Relaxed structures from a DFT study of CH2CC adsorbed on Ru(10-15)

They can include metastable forms and reference structures, such as a clean host or a free molecule. Learned potentials proposed many of the starting structures, and made any amorphous part.

A slab (C3H2Ru80), relaxed in rev-vdW-DF2 with the first 40 atoms held:
85
Lattice="12.5651 0 0 -1.1695 10.7792 0 0 0 22.5" pbc="T T F"
Ru 6.883 0.747 6
Ru 6.591 3.442 6
Ru 6.299 6.136 6
Ru 6.006 8.831 6
Ru 0.308 0.034 6.134
Ru 0.016 2.728 6.134
Ru -0.276 5.423 6.134
Ru -0.569 8.118 6.134
Ru 4.544 1.856 6.804
Ru 4.252 4.551 6.804
Ru 3.96 7.246 6.804
Ru 3.667 9.941 6.804
Ru 10.535 1.143 6.937
Ru 10.242 3.838 6.937
Ru 9.95 6.533 6.937
Ru 9.657 9.227 6.937
Ru 2.498 0.271 7.607
Ru 2.205 2.966 7.607
Ru 1.913 5.661 7.607
Ru 1.621 8.355 7.607
Ru 8.196 2.252 7.741
Ru 7.903 4.947 7.741
Ru 7.611 7.642 7.741
Ru 7.318 10.337 7.741
Ru 0.159 1.381 8.411
Ru -0.134 4.075 8.411
Ru -0.426 6.77 8.411
Ru -0.718 9.465 8.411
Ru 6.149 0.667 8.544
Ru 5.857 3.362 8.544
Ru 5.564 6.057 8.544
Ru 5.272 8.752 8.544
Ru 10.385 2.49 9.214
Ru 10.092 5.185 9.214
Ru 9.8 7.88 9.214
Ru 9.508 10.574 9.214
Ru 3.81 1.777 9.348
Ru 3.518 4.471 9.348
Ru 3.225 7.166 9.348
Ru 2.933 9.861 9.348
Ru 8.349 0.909 10.009
Ru 8.052 3.602 10.019
Ru 7.738 6.296 9.991
Ru 7.455 8.997 10.008
Ru 1.767 0.193 10.113
Ru 1.476 2.883 10.112
Ru 1.185 5.583 10.121
Ru 0.888 8.279 10.117
Ru 5.997 2.008 10.799
Ru 5.715 4.72 10.804
Ru 5.422 7.397 10.804
Ru 5.116 10.109 10.797
Ru 11.97 1.287 10.942
Ru 11.684 4.009 10.949
Ru 11.396 6.679 10.945
Ru 11.102 9.369 10.952
Ru 3.928 0.428 11.641
Ru 3.644 3.118 11.643
Ru 3.345 5.816 11.64
Ru 3.051 8.507 11.649
Ru 9.631 2.413 11.737
Ru 9.369 5.05 11.73
Ru 9.056 7.867 11.708
Ru 8.75 10.489 11.739
Ru 1.57 1.533 12.326
Ru 1.312 4.212 12.33
Ru 0.995 6.925 12.334
Ru 0.733 9.646 12.329
Ru 7.557 0.823 12.473
Ru 7.242 3.482 12.478
Ru 6.643 8.938 12.474
Ru 6.964 6.213 12.606
Ru 11.9 2.638 13.094
Ru 11.285 8.002 13.14
Ru 11.025 10.735 13.097
Ru 5.315 1.938 13.236
Ru 5.029 4.636 13.236
Ru 11.673 5.337 13.156
C 8.887 6.454 13.175
Ru 4.732 7.334 13.235
Ru 4.431 10.03 13.233
C 10.026 6.575 14.016
C 10.523 5.652 14.987
H 9.881 4.813 15.284
H 11.231 5.993 15.747

A slab (C3H2Ru80), relaxed in rev-vdW-DF2 with the first 40 atoms held:
85
Lattice="12.5651 0 0 -1.1695 10.7792 0 0 0 22.5" pbc="T T F"
Ru 6.883 0.747 6
Ru 6.591 3.442 6
Ru 6.299 6.136 6
Ru 6.006 8.831 6
Ru 0.308 0.034 6.134
Ru 0.016 2.728 6.134
Ru -0.276 5.423 6.134
Ru -0.569 8.118 6.134
Ru 4.544 1.856 6.804
Ru 4.252 4.551 6.804
Ru 3.96 7.246 6.804
Ru 3.667 9.941 6.804
Ru 10.535 1.143 6.937
Ru 10.242 3.838 6.937
Ru 9.95 6.533 6.937
Ru 9.657 9.227 6.937
Ru 2.498 0.271 7.607
Ru 2.205 2.966 7.607
Ru 1.913 5.661 7.607
Ru 1.621 8.355 7.607
Ru 8.196 2.252 7.741
Ru 7.903 4.947 7.741
Ru 7.611 7.642 7.741
Ru 7.318 10.337 7.741
Ru 0.159 1.381 8.411
Ru -0.134 4.075 8.411
Ru -0.426 6.77 8.411
Ru -0.718 9.465 8.411
Ru 6.149 0.667 8.544
Ru 5.857 3.362 8.544
Ru 5.564 6.057 8.544
Ru 5.272 8.752 8.544
Ru 10.385 2.49 9.214
Ru 10.092 5.185 9.214
Ru 9.8 7.88 9.214
Ru 9.508 10.574 9.214
Ru 3.81 1.777 9.348
Ru 3.518 4.471 9.348
Ru 3.225 7.166 9.348
Ru 2.933 9.861 9.348
Ru 8.349 0.907 10.007
Ru 8.042 3.598 10.004
Ru 7.758 6.296 10.008
Ru 7.474 8.988 10.016
Ru 1.762 0.193 10.109
Ru 1.477 2.88 10.107
Ru 1.181 5.579 10.119
Ru 0.895 8.278 10.117
Ru 6 2.012 10.797
Ru 5.702 4.704 10.796
Ru 5.416 7.4 10.802
Ru 5.116 10.111 10.797
Ru 11.962 1.297 10.942
Ru 11.688 4.001 10.94
Ru 11.4 6.691 10.919
Ru 11.092 9.372 10.956
Ru 3.922 0.423 11.635
Ru 3.638 3.118 11.646
Ru 3.332 5.817 11.639
Ru 3.048 8.509 11.649
Ru 9.62 2.411 11.739
Ru 9.364 5.089 11.742
Ru 8.749 10.503 11.737
Ru 9.008 7.83 11.832
Ru 1.564 1.537 12.322
Ru 1.337 4.195 12.321
Ru 0.999 6.925 12.331
Ru 0.725 9.63 12.321
Ru 7.555 0.834 12.472
Ru 7.233 3.494 12.474
Ru 6.631 8.952 12.464
Ru 6.924 6.214 12.562
Ru 11.904 2.66 13.083
Ru 11.625 5.35 13.098
Ru 11.324 8.028 13.117
Ru 11.042 10.739 13.089
Ru 5.311 1.941 13.229
Ru 4.984 4.608 13.239
Ru 4.673 7.355 13.239
Ru 4.422 10.034 13.23
C 9.922 6.376 13.414
C 8.675 6.897 13.703
C 7.606 6.783 14.621
H 7.082 7.683 14.955
H 7.661 5.979 15.364
